Relaxed structures from a DFT study of an adlayer of CH2CHCH2 on Co/Si-terminated CoSi(100)

They can include metastable forms and reference structures, such as a clean host or a free molecule. Learned potentials proposed many of the starting structures, and made any amorphous part.

A slab (C3Co48H5Si48), relaxed in rev-vdW-DF2 with the first 48 atoms held:
104
Lattice="12.4992 0 0 -3.1248 9.3744 0 0 0 27.5" pbc="T T F"
Co 0 2.219 6
Co 6.25 2.219 6
Co 3.125 5.344 6
Co 9.374 5.344 6
Co 0 8.469 6
Co 6.25 8.469 6
Si 0.983 0 6.055
Si 7.232 0 6.055
Si 4.107 3.125 6.055
Si 10.357 3.125 6.055
Si 0.983 6.25 6.055
Si 7.232 6.25 6.055
Si 4.687 0.58 6.874
Si 10.937 0.58 6.874
Co 2.468 1.562 6.929
Co 8.718 1.562 6.929
Si 1.562 3.704 6.874
Si 7.812 3.704 6.874
Co -0.657 4.687 6.929
Co 5.593 4.687 6.929
Si -1.562 6.829 6.874
Si 4.687 6.829 6.874
Co 2.468 7.812 6.929
Co 8.718 7.812 6.929
Co 4.687 2.468 8.21
Co 10.937 2.468 8.21
Co 1.562 5.593 8.21
Co 7.812 5.593 8.21
Co -1.562 8.718 8.21
Co 4.687 8.718 8.21
Si 0.58 1.562 8.264
Si 6.829 1.562 8.264
Si 3.704 4.687 8.264
Si 9.954 4.687 8.264
Si 0.58 7.812 8.264
Si 6.829 7.812 8.264
Co 5.344 0 9.138
Co 11.594 0 9.138
Si 3.125 0.983 9.084
Si 9.374 0.983 9.084
Co 2.219 3.125 9.138
Co 8.469 3.125 9.138
Si 0 4.107 9.084
Si 6.25 4.107 9.084
Co -0.906 6.25 9.138
Co 5.344 6.25 9.138
Si 3.125 7.232 9.084
Si 9.374 7.232 9.084
Co 0.012 2.229 10.428
Co 6.26 2.216 10.424
Co 3.144 5.341 10.422
Co 9.392 5.353 10.421
Co 0.012 8.462 10.423
Co 6.26 8.466 10.426
Si 4.111 3.121 10.494
Si 10.358 3.135 10.495
Si 0.985 6.253 10.486
Si 7.235 6.252 10.494
Si -2.145 9.361 10.493
Si 4.106 9.373 10.493
Si 4.692 0.563 11.301
Si 10.936 0.587 11.287
Co 2.483 1.523 11.305
Co 8.728 1.544 11.303
Si 1.585 3.687 11.296
Si 7.818 3.699 11.297
Co -0.645 4.682 11.345
Co 5.615 4.663 11.309
Si -1.544 6.801 11.35
Si 4.694 6.82 11.305
Co 2.484 7.783 11.307
Co 8.726 7.784 11.335
Co 4.731 2.478 12.611
Co 10.983 2.514 12.611
Co 1.629 5.6 12.584
Co 7.87 5.608 12.603
Co -1.549 8.696 12.597
Co 4.729 8.742 12.611
Si 0.621 1.537 12.846
Si 3.748 4.666 12.844
Si 9.981 4.699 12.849
Si 6.853 7.8 12.836
Si 6.857 1.545 12.854
Si 0.591 7.766 12.854
Co 11.561 0.002 13.358
Co 2.24 3.054 13.394
Co 8.461 3.082 13.399
Co 5.341 6.199 13.412
Co 2.204 9.312 13.4
Si 3.208 0.903 13.457
Si 9.462 0.964 13.451
Si 0.143 4.024 13.46
Si 6.348 4.073 13.464
Si 3.218 7.196 13.47
Co -0.817 6.097 13.555
Si 9.41 7.228 13.599
C -1.716 6.085 15.51
C -0.436 6.653 15.523
C 9.524 6.912 15.496
H -0.335 7.736 15.632
H 10.672 5.028 15.77
H 0.42 6.067 15.862
H 8.645 6.368 15.865
H 9.636 7.857 16.047

A slab (C3Co48H5Si48), relaxed in rev-vdW-DF2 with the first 48 atoms held:
104
Lattice="12.4992 0 0 -3.1248 9.3744 0 0 0 27.5" pbc="T T F"
Co 0 2.219 6
Co 6.25 2.219 6
Co 3.125 5.344 6
Co 9.374 5.344 6
Co 0 8.469 6
Co 6.25 8.469 6
Si 0.983 0 6.055
Si 7.232 0 6.055
Si 4.107 3.125 6.055
Si 10.357 3.125 6.055
Si 0.983 6.25 6.055
Si 7.232 6.25 6.055
Si 4.687 0.58 6.874
Si 10.937 0.58 6.874
Co 2.468 1.562 6.929
Co 8.718 1.562 6.929
Si 1.562 3.704 6.874
Si 7.812 3.704 6.874
Co -0.657 4.687 6.929
Co 5.593 4.687 6.929
Si -1.562 6.829 6.874
Si 4.687 6.829 6.874
Co 2.468 7.812 6.929
Co 8.718 7.812 6.929
Co 4.687 2.468 8.21
Co 10.937 2.468 8.21
Co 1.562 5.593 8.21
Co 7.812 5.593 8.21
Co -1.562 8.718 8.21
Co 4.687 8.718 8.21
Si 0.58 1.562 8.264
Si 6.829 1.562 8.264
Si 3.704 4.687 8.264
Si 9.954 4.687 8.264
Si 0.58 7.812 8.264
Si 6.829 7.812 8.264
Co 5.344 0 9.138
Co 11.594 0 9.138
Si 3.125 0.983 9.084
Si 9.374 0.983 9.084
Co 2.219 3.125 9.138
Co 8.469 3.125 9.138
Si 0 4.107 9.084
Si 6.25 4.107 9.084
Co -0.906 6.25 9.138
Co 5.344 6.25 9.138
Si 3.125 7.232 9.084
Si 9.374 7.232 9.084
Co 0.017 2.219 10.422
Co 6.264 2.242 10.429
Co 3.142 5.344 10.426
Co 9.386 5.339 10.42
Co 0.008 8.463 10.424
Co 6.264 8.464 10.421
Si 7.234 0.002 10.476
Si 4.111 3.139 10.502
Si 10.362 3.123 10.491
Si 0.983 6.245 10.492
Si 7.225 6.239 10.507
Si -2.143 9.37 10.494
Si 4.687 0.573 11.297
Si 10.953 0.56 11.298
Co 2.48 1.537 11.306
Co 8.741 1.525 11.301
Si 1.573 3.697 11.302
Si 7.833 3.687 11.303
Co -0.637 4.659 11.312
Si -1.56 6.814 11.304
Si 4.705 6.825 11.319
Co 2.473 7.798 11.294
Co 8.731 7.773 11.312
Co 5.603 4.675 11.41
Co 4.732 2.467 12.595
Co 11.004 2.479 12.599
Co 1.616 5.622 12.615
Co 7.841 5.57 12.615
Co -1.521 8.729 12.611
Co 4.723 8.758 12.582
Si 6.856 1.558 12.833
Si 3.737 4.672 12.843
Si 9.985 4.671 12.849
Si 0.604 7.8 12.84
Si 0.622 1.54 12.851
Si 6.851 7.775 12.859
Co 8.535 3.03 13.368
Co 2.218 3.079 13.404
Co -0.911 6.194 13.408
Si 3.193 7.23 13.427
Co 2.208 9.33 13.412
Co 8.47 9.309 13.397
Si 9.495 0.91 13.452
Si 3.215 0.951 13.468
Si 0.107 4.07 13.47
Co 5.311 6.239 13.525
Si 9.455 7.177 13.472
Si 6.399 3.991 13.615
C 5.929 4.105 15.485
C 5.141 5.381 15.486
C 5.741 6.646 15.526
H 4.072 5.299 15.705
H 6.821 6.721 15.68
H 5.344 3.229 15.796
H 5.163 7.517 15.838
H 6.848 4.172 16.09

A slab (C3Co48H5Si48), relaxed in rev-vdW-DF2 with the first 48 atoms held:
104
Lattice="12.4992 0 0 -3.1248 9.3744 0 0 0 27.5" pbc="T T F"
Co 0 2.219 6
Co 6.25 2.219 6
Co 3.125 5.344 6
Co 9.374 5.344 6
Co 0 8.469 6
Co 6.25 8.469 6
Si 0.983 0 6.055
Si 7.232 0 6.055
Si 4.107 3.125 6.055
Si 10.357 3.125 6.055
Si 0.983 6.25 6.055
Si 7.232 6.25 6.055
Si 4.687 0.58 6.874
Si 10.937 0.58 6.874
Co 2.468 1.562 6.929
Co 8.718 1.562 6.929
Si 1.562 3.704 6.874
Si 7.812 3.704 6.874
Co -0.657 4.687 6.929
Co 5.593 4.687 6.929
Si -1.562 6.829 6.874
Si 4.687 6.829 6.874
Co 2.468 7.812 6.929
Co 8.718 7.812 6.929
Co 4.687 2.468 8.21
Co 10.937 2.468 8.21
Co 1.562 5.593 8.21
Co 7.812 5.593 8.21
Co -1.562 8.718 8.21
Co 4.687 8.718 8.21
Si 0.58 1.562 8.264
Si 6.829 1.562 8.264
Si 3.704 4.687 8.264
Si 9.954 4.687 8.264
Si 0.58 7.812 8.264
Si 6.829 7.812 8.264
Co 5.344 0 9.138
Co 11.594 0 9.138
Si 3.125 0.983 9.084
Si 9.374 0.983 9.084
Co 2.219 3.125 9.138
Co 8.469 3.125 9.138
Si 0 4.107 9.084
Si 6.25 4.107 9.084
Co -0.906 6.25 9.138
Co 5.344 6.25 9.138
Si 3.125 7.232 9.084
Si 9.374 7.232 9.084
Co 0.015 2.212 10.424
Co 6.257 2.216 10.425
Co 3.141 5.343 10.425
Co 9.391 5.363 10.427
Co 0.01 8.464 10.421
Co 6.267 8.467 10.428
Si 4.107 3.122 10.494
Si 10.359 3.126 10.473
Si 0.986 6.25 10.492
Si 7.238 6.262 10.5
Si -2.147 9.364 10.504
Si 4.108 9.371 10.491
Si 4.691 0.567 11.302
Si 10.952 0.572 11.317
Co 2.484 1.527 11.311
Co 8.72 1.549 11.288
Si 1.577 3.688 11.298
Si 7.813 3.698 11.297
Co -0.636 4.653 11.298
Co 5.606 4.664 11.31
Si -1.546 6.817 11.302
Si 4.698 6.824 11.304
Co 2.489 7.785 11.313
Co 8.731 7.8 11.402
Co 4.727 2.483 12.614
Co 10.971 2.507 12.579
Co 1.625 5.604 12.6
Co 7.855 5.588 12.596
Co -1.541 8.707 12.62
Co 4.744 8.754 12.618
Si 0.591 1.524 12.825
Si 6.854 1.555 12.846
Si 3.74 4.662 12.849
Si 9.984 4.679 12.835
Si 6.86 7.795 12.827
Si 0.607 7.801 12.853
Si 9.448 0.978 13.422
Co 2.208 3.058 13.403
Co 8.463 3.076 13.415
Co -0.849 6.168 13.366
Co 5.339 6.206 13.409
Co 2.215 9.321 13.405
Si 3.21 0.926 13.467
Si 0.107 4.043 13.45
Si 6.34 4.072 13.472
Si 3.23 7.198 13.471
Si 9.51 7.105 13.615
Co 8.427 9.368 13.557
C 9.098 7.29 15.491
C 9.096 8.788 15.493
C 11.077 0.214 15.6
H -2.427 9.267 15.613
H 8.112 6.858 15.716
H 11.185 1.266 15.873
H 7.001 9.123 15.877
H 9.864 6.845 16.143

A slab (C3Co48H5Si48), relaxed in rev-vdW-DF2 with the first 48 atoms held:
104
Lattice="12.4992 0 0 -3.1248 9.3744 0 0 0 27.5" pbc="T T F"
Co 0 2.219 6
Co 6.25 2.219 6
Co 3.125 5.344 6
Co 9.374 5.344 6
Co 0 8.469 6
Co 6.25 8.469 6
Si 0.983 0 6.055
Si 7.232 0 6.055
Si 4.107 3.125 6.055
Si 10.357 3.125 6.055
Si 0.983 6.25 6.055
Si 7.232 6.25 6.055
Si 4.687 0.58 6.874
Si 10.937 0.58 6.874
Co 2.468 1.562 6.929
Co 8.718 1.562 6.929
Si 1.562 3.704 6.874
Si 7.812 3.704 6.874
Co -0.657 4.687 6.929
Co 5.593 4.687 6.929
Si -1.562 6.829 6.874
Si 4.687 6.829 6.874
Co 2.468 7.812 6.929
Co 8.718 7.812 6.929
Co 4.687 2.468 8.21
Co 10.937 2.468 8.21
Co 1.562 5.593 8.21
Co 7.812 5.593 8.21
Co -1.562 8.718 8.21
Co 4.687 8.718 8.21
Si 0.58 1.562 8.264
Si 6.829 1.562 8.264
Si 3.704 4.687 8.264
Si 9.954 4.687 8.264
Si 0.58 7.812 8.264
Si 6.829 7.812 8.264
Co 5.344 0 9.138
Co 11.594 0 9.138
Si 3.125 0.983 9.084
Si 9.374 0.983 9.084
Co 2.219 3.125 9.138
Co 8.469 3.125 9.138
Si 0 4.107 9.084
Si 6.25 4.107 9.084
Co -0.906 6.25 9.138
Co 5.344 6.25 9.138
Si 3.125 7.232 9.084
Si 9.374 7.232 9.084
Co 0.021 2.237 10.434
Co 6.262 2.217 10.421
Co 3.139 5.339 10.419
Co 9.386 5.341 10.428
Co 0.011 8.457 10.43
Co 6.259 8.466 10.426
Si 0.984 0.005 10.484
Si 7.232 0 10.494
Si 4.112 3.124 10.492
Si 10.363 3.134 10.499
Si 7.228 6.248 10.489
Si 0.985 6.252 10.492
Si 4.695 0.568 11.295
Si 10.94 0.574 11.303
Co 2.486 1.531 11.303
Co 8.735 1.538 11.31
Si 1.593 3.695 11.291
Si 7.815 3.691 11.3
Co 5.614 4.662 11.314
Si -1.551 6.826 11.313
Si 4.689 6.818 11.304
Co 2.488 7.783 11.306
Co 8.726 7.793 11.295
Co -0.66 4.712 11.397
Co 4.735 2.483 12.605
Co 10.99 2.481 12.606
Co 1.605 5.597 12.599
Co 7.851 5.622 12.612
Co -1.541 8.707 12.593
Co 4.726 8.74 12.611
Si 3.735 4.673 12.847
Si 9.958 4.681 12.798
Si 0.605 7.768 12.844
Si 6.845 7.809 12.839
Si 0.622 1.529 12.865
Si 6.862 1.548 12.858
Co 2.237 3.061 13.387
Co 8.463 3.084 13.401
Co 5.334 6.199 13.405
Si 9.405 7.204 13.435
Co 2.202 9.318 13.393
Co 8.458 9.325 13.419
Si 3.221 0.928 13.456
Si 9.465 0.957 13.479
Si 0.14 4.002 13.475
Si 6.345 4.068 13.477
Si 3.213 7.196 13.473
Co -0.845 6.161 13.675
C -0.709 4.737 15.408
C -0.345 7.154 15.466
H 11.095 3.908 15.581
C -1.239 6.07 15.618
H 0.722 7.003 15.647
H -0.707 8.173 15.606
H 0.286 4.576 15.849
H 10.219 6.205 15.923

A slab (C6Co48H10Si48), relaxed in rev-vdW-DF2 with the first 48 atoms held:
112
Lattice="12.4992 0 0 -3.1248 9.3744 0 0 0 27.5" pbc="T T F"
Co 0 2.219 6
Co 6.25 2.219 6
Co 3.125 5.344 6
Co 9.374 5.344 6
Co 0 8.469 6
Co 6.25 8.469 6
Si 0.983 0 6.055
Si 7.232 0 6.055
Si 4.107 3.125 6.055
Si 10.357 3.125 6.055
Si 0.983 6.25 6.055
Si 7.232 6.25 6.055
Si 4.687 0.58 6.874
Si 10.937 0.58 6.874
Co 2.468 1.562 6.929
Co 8.718 1.562 6.929
Si 1.562 3.704 6.874
Si 7.812 3.704 6.874
Co -0.657 4.687 6.929
Co 5.593 4.687 6.929
Si -1.562 6.829 6.874
Si 4.687 6.829 6.874
Co 2.468 7.812 6.929
Co 8.718 7.812 6.929
Co 4.687 2.468 8.21
Co 10.937 2.468 8.21
Co 1.562 5.593 8.21
Co 7.812 5.593 8.21
Co -1.562 8.718 8.21
Co 4.687 8.718 8.21
Si 0.58 1.562 8.264
Si 6.829 1.562 8.264
Si 3.704 4.687 8.264
Si 9.954 4.687 8.264
Si 0.58 7.812 8.264
Si 6.829 7.812 8.264
Co 5.344 0 9.138
Co 11.594 0 9.138
Si 3.125 0.983 9.084
Si 9.374 0.983 9.084
Co 2.219 3.125 9.138
Co 8.469 3.125 9.138
Si 0 4.107 9.084
Si 6.25 4.107 9.084
Co -0.906 6.25 9.138
Co 5.344 6.25 9.138
Si 3.125 7.232 9.084
Si 9.374 7.232 9.084
Co 0.009 2.23 10.424
Co 6.259 2.23 10.424
Co 3.151 5.353 10.418
Co 9.401 5.353 10.418
Co 0.009 8.461 10.422
Co 6.258 8.461 10.422
Si 4.111 3.134 10.497
Si 10.361 3.134 10.497
Si 0.987 6.256 10.487
Si 7.237 6.256 10.487
Si -2.148 9.361 10.493
Si 4.102 9.361 10.493
Si 4.681 0.582 11.282
Si 10.931 0.581 11.282
Co 2.474 1.53 11.295
Co 8.724 1.53 11.295
Si 1.585 3.691 11.29
Si 7.835 3.691 11.29
Co -0.638 4.684 11.345
Co 5.612 4.684 11.346
Co 2.474 7.782 11.328
Co 8.724 7.782 11.328
Si -1.545 6.8 11.354
Si 4.704 6.8 11.354
Co 4.73 2.5 12.612
Co 10.979 2.5 12.611
Co 1.639 5.595 12.579
Co 7.889 5.595 12.579
Co -1.555 8.696 12.598
Co 4.695 8.696 12.598
Si 0.583 7.772 12.847
Si 6.833 7.772 12.847
Si 0.619 1.535 12.863
Si 6.869 1.535 12.863
Si 3.746 4.693 12.859
Si 9.996 4.693 12.859
Co 2.174 9.368 13.346
Co 8.423 9.368 13.346
Si 3.195 0.918 13.438
Si 9.444 0.918 13.438
Co 2.24 3.061 13.383
Co 8.489 3.061 13.383
Si 0.145 4.017 13.453
Si 6.395 4.018 13.454
Co -0.809 6.087 13.561
Co 5.441 6.087 13.561
Si 3.145 7.235 13.59
Si 9.396 7.235 13.59
C -1.735 6.062 15.498
C 4.514 6.064 15.498
C -0.436 6.584 15.539
C 5.811 6.59 15.538
C 3.284 6.927 15.487
C 9.537 6.93 15.487
H 4.368 5.008 15.745
H 10.614 5.007 15.744
H -0.292 7.66 15.677
H 5.953 7.666 15.672
H 0.382 5.952 15.885
H 6.631 5.961 15.886
H 2.403 6.416 15.893
H 8.655 6.421 15.895
H 3.436 7.88 16.017
H 9.691 7.883 16.016

A slab (C6Co48H10Si48), relaxed in rev-vdW-DF2 with the first 48 atoms held:
112
Lattice="12.4992 0 0 -3.1248 9.3744 0 0 0 27.5" pbc="T T F"
Co 0 2.219 6
Co 6.25 2.219 6
Co 3.125 5.344 6
Co 9.374 5.344 6
Co 0 8.469 6
Co 6.25 8.469 6
Si 0.983 0 6.055
Si 7.232 0 6.055
Si 4.107 3.125 6.055
Si 10.357 3.125 6.055
Si 0.983 6.25 6.055
Si 7.232 6.25 6.055
Si 4.687 0.58 6.874
Si 10.937 0.58 6.874
Co 2.468 1.562 6.929
Co 8.718 1.562 6.929
Si 1.562 3.704 6.874
Si 7.812 3.704 6.874
Co -0.657 4.687 6.929
Co 5.593 4.687 6.929
Si -1.562 6.829 6.874
Si 4.687 6.829 6.874
Co 2.468 7.812 6.929
Co 8.718 7.812 6.929
Co 4.687 2.468 8.21
Co 10.937 2.468 8.21
Co 1.562 5.593 8.21
Co 7.812 5.593 8.21
Co -1.562 8.718 8.21
Co 4.687 8.718 8.21
Si 0.58 1.562 8.264
Si 6.829 1.562 8.264
Si 3.704 4.687 8.264
Si 9.954 4.687 8.264
Si 0.58 7.812 8.264
Si 6.829 7.812 8.264
Co 5.344 0 9.138
Co 11.594 0 9.138
Si 3.125 0.983 9.084
Si 9.374 0.983 9.084
Co 2.219 3.125 9.138
Co 8.469 3.125 9.138
Si 0 4.107 9.084
Si 6.25 4.107 9.084
Co -0.906 6.25 9.138
Co 5.344 6.25 9.138
Si 3.125 7.232 9.084
Si 9.374 7.232 9.084
Co 0.015 2.239 10.425
Co 6.264 2.218 10.422
Co 3.134 5.339 10.418
Co 9.392 5.353 10.427
Co 0.022 8.466 10.416
Co 6.261 8.475 10.418
Si 0.984 0.011 10.469
Si 4.109 3.123 10.491
Si 10.358 3.127 10.502
Si 0.979 6.235 10.508
Si 7.233 6.255 10.492
Si 4.109 9.373 10.496
Si 4.702 0.562 11.299
Si 10.947 0.552 11.346
Co 2.49 1.525 11.297
Co 8.722 1.533 11.331
Si 1.577 3.678 11.307
Si 7.816 3.71 11.287
Co 5.605 4.665 11.302
Si -1.528 6.819 11.304
Si 4.689 6.817 11.298
Co 2.486 7.776 11.308
Co 8.715 7.816 11.322
Co -0.648 4.663 11.409
Co 10.952 2.429 12.58
Co 4.746 2.483 12.598
Co 1.588 5.558 12.614
Co 7.865 5.64 12.611
Co -1.511 8.747 12.551
Co 4.738 8.725 12.604
Si 6.864 1.546 12.844
Si 6.849 7.827 12.842
Si 0.581 1.532 12.86
Si 3.73 4.671 12.861
Si 10 4.661 12.852
Si 0.615 7.779 12.852
Co 2.272 3.022 13.369
Co 8.443 3.127 13.356
Si 6.346 4.084 13.446
Co 5.336 6.2 13.397
Si 9.491 7.17 13.404
Co 2.221 9.312 13.401
Si 3.238 0.911 13.451
Co -0.907 6.228 13.508
Si 3.208 7.18 13.464
Si 9.42 0.982 13.6
Si 0.129 3.955 13.628
Co 8.551 9.209 13.565
C 9.528 0.665 15.5
C -0.319 4.145 15.505
C -1.07 5.441 15.483
C -0.432 6.689 15.483
C 7.626 9.164 15.501
C 12.062 0.286 15.551
H 0.651 6.737 15.627
H -0.269 1.353 15.704
H 10.362 5.395 15.727
H 7.46 8.105 15.719
H -0.977 7.585 15.786
H 8.632 0.156 15.88
H -0.94 3.311 15.859
H -2.751 9.016 15.892
H 9.679 1.608 16.048
H 0.604 4.196 16.104

A slab (C6Co48H10Si48), relaxed in rev-vdW-DF2 with the first 48 atoms held:
112
Lattice="12.4992 0 0 -3.1248 9.3744 0 0 0 27.5" pbc="T T F"
Co 0 2.219 6
Co 6.25 2.219 6
Co 3.125 5.344 6
Co 9.374 5.344 6
Co 0 8.469 6
Co 6.25 8.469 6
Si 0.983 0 6.055
Si 7.232 0 6.055
Si 4.107 3.125 6.055
Si 10.357 3.125 6.055
Si 0.983 6.25 6.055
Si 7.232 6.25 6.055
Si 4.687 0.58 6.874
Si 10.937 0.58 6.874
Co 2.468 1.562 6.929
Co 8.718 1.562 6.929
Si 1.562 3.704 6.874
Si 7.812 3.704 6.874
Co -0.657 4.687 6.929
Co 5.593 4.687 6.929
Si -1.562 6.829 6.874
Si 4.687 6.829 6.874
Co 2.468 7.812 6.929
Co 8.718 7.812 6.929
Co 4.687 2.468 8.21
Co 10.937 2.468 8.21
Co 1.562 5.593 8.21
Co 7.812 5.593 8.21
Co -1.562 8.718 8.21
Co 4.687 8.718 8.21
Si 0.58 1.562 8.264
Si 6.829 1.562 8.264
Si 3.704 4.687 8.264
Si 9.954 4.687 8.264
Si 0.58 7.812 8.264
Si 6.829 7.812 8.264
Co 5.344 0 9.138
Co 11.594 0 9.138
Si 3.125 0.983 9.084
Si 9.374 0.983 9.084
Co 2.219 3.125 9.138
Co 8.469 3.125 9.138
Si 0 4.107 9.084
Si 6.25 4.107 9.084
Co -0.906 6.25 9.138
Co 5.344 6.25 9.138
Si 3.125 7.232 9.084
Si 9.374 7.232 9.084
Co 0.016 2.231 10.423
Co 6.263 2.244 10.427
Co 3.152 5.342 10.421
Co 9.392 5.352 10.415
Co 0.006 8.46 10.42
Co 6.264 8.463 10.421
Si 7.233 0.002 10.475
Si 4.114 3.136 10.505
Si 10.361 3.135 10.494
Si 0.985 6.25 10.482
Si 7.229 6.242 10.509
Si -2.147 9.358 10.496
Si 4.684 0.567 11.294
Si 10.946 0.576 11.282
Co 2.477 1.523 11.3
Co 8.734 1.531 11.291
Si 1.589 3.687 11.294
Si 7.831 3.691 11.299
Co -0.642 4.678 11.345
Si 4.705 6.825 11.319
Co 2.471 7.796 11.283
Co 8.725 7.77 11.336
Co 5.61 4.677 11.415
Si -1.55 6.794 11.352
Co 4.73 2.454 12.596
Co 11.005 2.5 12.599
Co 1.637 5.607 12.582
Co 7.855 5.57 12.607
Co -1.555 8.686 12.599
Co 4.719 8.758 12.579
Si 3.749 4.665 12.845
Si 0.588 7.776 12.847
Si 0.632 1.529 12.862
Si 6.857 1.561 12.852
Si 9.985 4.707 12.868
Si 6.846 7.777 12.855
Si 9.481 0.926 13.428
Co 8.537 3.042 13.358
Co 2.244 3.058 13.389
Si 3.179 7.232 13.415
Co 2.2 9.323 13.404
Co 8.443 9.354 13.35
Si 3.202 0.908 13.455
Si 0.152 4.021 13.456
Co -0.803 6.095 13.549
Co 5.299 6.242 13.532
Si 6.41 3.997 13.62
Si 9.394 7.203 13.615
C 5.935 4.117 15.488
C 5.098 5.362 15.475
C -1.66 6.085 15.508
C -0.385 6.666 15.502
C 5.633 6.658 15.539
C 9.574 6.901 15.516
H -0.292 7.75 15.611
H 4.028 5.231 15.663
H 6.701 6.79 15.725
H 5.387 3.227 15.825
H 10.742 5.03 15.781
H 0.482 6.088 15.828
H 5.004 7.495 15.844
H 8.723 6.345 15.93
H 6.855 4.231 16.085
H 9.69 7.852 16.059

A slab (C6Co48H10Si48), relaxed in rev-vdW-DF2 with the first 48 atoms held:
112
Lattice="12.4992 0 0 -3.1248 9.3744 0 0 0 27.5" pbc="T T F"
Co 0 2.219 6
Co 6.25 2.219 6
Co 3.125 5.344 6
Co 9.374 5.344 6
Co 0 8.469 6
Co 6.25 8.469 6
Si 0.983 0 6.055
Si 7.232 0 6.055
Si 4.107 3.125 6.055
Si 10.357 3.125 6.055
Si 0.983 6.25 6.055
Si 7.232 6.25 6.055
Si 4.687 0.58 6.874
Si 10.937 0.58 6.874
Co 2.468 1.562 6.929
Co 8.718 1.562 6.929
Si 1.562 3.704 6.874
Si 7.812 3.704 6.874
Co -0.657 4.687 6.929
Co 5.593 4.687 6.929
Si -1.562 6.829 6.874
Si 4.687 6.829 6.874
Co 2.468 7.812 6.929
Co 8.718 7.812 6.929
Co 4.687 2.468 8.21
Co 10.937 2.468 8.21
Co 1.562 5.593 8.21
Co 7.812 5.593 8.21
Co -1.562 8.718 8.21
Co 4.687 8.718 8.21
Si 0.58 1.562 8.264
Si 6.829 1.562 8.264
Si 3.704 4.687 8.264
Si 9.954 4.687 8.264
Si 0.58 7.812 8.264
Si 6.829 7.812 8.264
Co 5.344 0 9.138
Co 11.594 0 9.138
Si 3.125 0.983 9.084
Si 9.374 0.983 9.084
Co 2.219 3.125 9.138
Co 8.469 3.125 9.138
Si 0 4.107 9.084
Si 6.25 4.107 9.084
Co -0.906 6.25 9.138
Co 5.344 6.25 9.138
Si 3.125 7.232 9.084
Si 9.374 7.232 9.084
Co 0.02 2.245 10.425
Co 6.27 2.245 10.425
Co 3.142 5.342 10.419
Co 9.392 5.342 10.419
Co 0.011 8.462 10.419
Co 6.261 8.462 10.419
Si 4.114 3.139 10.501
Si 10.364 3.139 10.501
Si 0.976 6.237 10.506
Si 7.226 6.237 10.505
Si -2.142 9.373 10.478
Si 4.108 9.373 10.478
Si 4.697 0.563 11.291
Si 10.946 0.563 11.291
Co 2.487 1.525 11.295
Co 8.736 1.525 11.295
Si 1.586 3.689 11.302
Si 7.836 3.689 11.302
Si -1.549 6.819 11.32
Si 4.701 6.819 11.32
Co 2.47 7.785 11.293
Co 8.72 7.785 11.293
Co -0.644 4.672 11.412
Co 5.605 4.672 11.412
Co 4.752 2.455 12.582
Co 11.002 2.455 12.582
Co 1.599 5.577 12.618
Co 7.849 5.577 12.617
Co -1.532 8.748 12.581
Co 4.718 8.748 12.581
Si 0.619 1.554 12.847
Si 6.869 1.554 12.847
Si 3.739 4.679 12.855
Si 9.988 4.679 12.855
Si 0.598 7.782 12.859
Si 6.848 7.783 12.858
Si 3.237 0.914 13.445
Si 9.487 0.914 13.445
Co 2.291 3.037 13.364
Co 8.54 3.037 13.364
Si 3.175 7.205 13.427
Si 9.425 7.205 13.427
Co 2.216 9.317 13.402
Co 8.466 9.317 13.402
Co -0.932 6.237 13.523
Co 5.318 6.237 13.523
Si 0.158 3.992 13.615
Si 6.408 3.993 13.615
C -0.326 4.104 15.482
C 5.923 4.106 15.483
C -1.108 5.385 15.483
C 5.144 5.387 15.483
C -0.504 6.649 15.521
C 5.751 6.651 15.52
H 4.075 5.314 15.706
H 10.322 5.309 15.704
H 0.577 6.722 15.674
H 6.831 6.723 15.671
H -0.919 3.232 15.788
H 5.329 3.234 15.789
H -1.079 7.523 15.83
H 5.178 7.526 15.828
H 0.589 4.163 16.094
H 6.839 4.162 16.094
